Relaxed surfaces of ZnGa2Se4 (I-42m)

Miller indices refer to the conventional cell with roughly a = 5.5 Å, c = 10.9 Å. A slab's termination, or an adsorbate's site, needn't be the most stable one. Unless it was free, the lattice is the bulk crystal's, which may come from another functional.

A (103) slab (8 Ga, 16 Se and 4 Zn atoms), relaxed in r2SCAN+rVV10:
28
Lattice="5.4329 0 0 -2.7165 9.882 0 0 0 25.474" pbc="T T F"
Se 1.312 4.16 6.869
Se 1.584 8.092 7.086
Ga 2.374 6.047 7.735
Se 3.983 1.907 8.358
Zn 2.494 9.7 8.485
Ga 0.035 3.791 8.818
Se -1.228 5.857 9.28
Se -1.191 9.408 10.08
Ga 2.729 1.62 10.413
Se 1.27 3.465 10.915
Zn 2.777 5.383 11.208
Se 1.325 7.353 11.447
Ga 2.766 9.222 12.007
Se 4.205 1.374 12.334
Se -1.228 4.949 13.14
Ga 0.05 6.983 13.468
Se -1.392 8.852 14.027
Zn 2.777 0.94 14.266
Se 1.27 2.858 14.559
Ga 2.729 4.703 15.061
Se 1.526 6.797 15.394
Se 4.205 0.466 16.194
Ga 0.035 2.532 16.656
Zn -0.222 6.505 16.989
Se 3.983 4.416 17.116
Ga 2.374 0.276 17.739
Se -1.133 8.113 18.388
Se 1.312 2.163 18.605

A (001) slab (12 Ga, 24 Se and 6 Zn atoms), relaxed in r2SCAN+rVV10:
42
Lattice="5.4329 0 0 0 10.8659 0 0 0 30.7084" pbc="T T F"
Zn 0.001 0.001 8.104
Se 1.379 4.062 8.22
Se 4.053 6.803 8.219
Se 3.846 1.589 8.309
Se 1.588 9.278 8.309
Ga 2.716 5.432 9.646
Ga 0.065 2.915 9.773
Ga 5.368 7.95 9.771
Ga 2.717 0.001 9.857
Se 1.208 1.278 11.228
Se 4.227 9.588 11.227
Se 4.132 4.212 11.253
Se 1.299 6.653 11.251
Zn 2.716 8.144 12.547
Zn 2.717 2.721 12.555
Se 4.164 1.263 13.886
Se 1.255 4.165 13.888
Se 4.173 6.702 13.884
Se 1.274 9.603 13.883
Ga 2.714 5.434 15.348
Ga 0.002 8.151 15.35
Ga 5.431 2.715 15.361
Ga 2.719 10.864 15.359
Se 1.457 1.448 16.824
Se 3.972 3.985 16.821
Se 1.448 6.887 16.822
Se 3.991 9.413 16.826
Zn 0 0.005 18.161
Zn 0.001 5.428 18.154
Se 4.016 1.497 19.457
Se 1.415 3.938 19.456
Se 3.925 6.871 19.48
Se 1.51 9.427 19.482
Ga 2.651 0.199 20.937
Ga 2.782 5.234 20.935
Ga 0.001 8.148 20.851
Ga 0 2.718 21.063
Se 1.129 6.561 22.399
Se 4.305 9.737 22.399
Se 1.336 1.346 22.489
Se 4.095 4.087 22.489
Zn 2.718 8.148 22.604

A (102) slab (12 Ga, 24 Se and 6 Zn atoms), relaxed in r2SCAN+rVV10:
42
Lattice="5.4329 0 0 0 15.5896 0 0 0 23.9164" pbc="T T F"
Se 4.302 13.652 6.392
Se 4.157 5.904 6.918
Se 4.023 9.774 6.94
Se 3.994 1.937 7.012
Ga 5.1 11.769 7.436
Zn 5.193 15.464 7.502
Ga 5.106 3.988 7.633
Se 1.261 7.876 8.843
Zn 2.852 6.03 8.934
Ga 2.765 9.763 8.943
Se 1.5 11.897 8.984
Ga 2.693 1.959 9.086
Se 1.507 15.458 9.12
Se 1.393 3.963 9.241
Se 4.051 13.755 10.833
Ga 0.053 7.901 10.949
Se 4.208 2.159 10.968
Se 4.186 5.858 11.005
Zn 0.065 11.752 10.95
Ga 0.039 0.103 11.055
Se 4.007 9.834 11.055
Se 1.291 4.084 12.861
Se 1.47 8.06 12.911
Se 1.492 11.758 12.948
Ga 2.755 13.814 12.862
Zn 2.782 2.165 12.966
Ga 2.769 6.016 12.968
Se 1.335 0.162 13.083
Se 4.109 9.955 14.675
Ga 5.409 11.959 14.831
Se 4.223 14.049 14.796
Se 4.216 2.021 14.932
Ga 0.048 4.155 14.973
Zn 0.136 7.887 14.982
Se 3.978 6.042 15.073
Ga 2.39 9.93 16.284
Zn 2.476 14.043 16.415
Ga 2.384 2.149 16.48
Se 1.278 11.98 16.904
Se 1.306 4.143 16.976
Se 1.44 8.014 16.999
Se 1.586 0.265 17.525

A (101) slab (6 Ga, 12 Se and 3 Zn atoms), relaxed in r2SCAN+rVV10:
21
Lattice="5.4329 0 0 -2.7165 6.2146 0 0 0 27.4866" pbc="T T F"
Se -1.202 3.314 6.838
Ga -0.321 1.627 8.078
Se 1.254 5.745 8.065
Zn 2.819 3.929 8.667
Se 1.414 2.078 9.612
Ga 2.72 0.09 10.085
Se -1.292 4.398 10.714
Se 4.181 0.895 11.849
Ga 2.731 5.162 12.521
Se 1.27 3.294 13.017
Zn 2.726 1.465 13.743
Se -1.446 5.851 14.47
Ga 0.015 3.983 14.966
Se 4.181 2.035 15.637
Se 1.425 4.746 16.773
Ga 2.72 2.84 17.402
Se 1.414 0.852 17.875
Zn 0.102 5.216 18.82
Ga -0.321 1.303 19.409
Se -1.462 3.399 19.422
Se 1.514 5.831 20.648
